Relaxed point defects in LaNiB (P4/nmm)

Each is one defect in a periodic cell, named by the atoms that it adds and removes. Nearby atoms may have rearranged, and its site needn't be the most stable one. Unless it was free, the lattice is the bulk crystal's, which may come from another functional.

One interstitial H atom (B8HLa8Ni8), relaxed in r2SCAN with the lattice free:
25
Lattice="-3.5682 -3.5682 -0.0001 0.0003 -3.568 -17.2402 -0.0005 -0.0003 34.4803" pbc="T T T"
La -0.888 -4.419 -14.689
La -2.716 -6.247 -11.159
Ni -0.889 -2.678 0.045
Ni -2.673 -4.463 0.067
B -2.692 -6.247 1.067
B -2.653 -2.678 1.067
B -0.889 -4.443 7.565
B -0.889 -0.914 7.565
Ni -2.673 -4.463 8.565
Ni -0.889 -2.679 8.588
B -2.673 -2.679 9.583
La -0.889 -0.891 11.057
La -2.67 -2.679 14.815
B -0.889 -0.894 16.289
Ni -2.673 -4.463 17.307
Ni -0.889 -2.679 17.294
La -0.889 -0.938 19.791
H -0.889 -2.679 21.556
La -2.629 -2.679 23.321
Ni -2.673 -4.463 25.806
Ni -0.889 -2.679 25.819
B -2.673 -2.679 26.824
La -0.889 -0.898 28.297
La -2.676 -2.679 32.056
B -0.889 -0.895 33.529
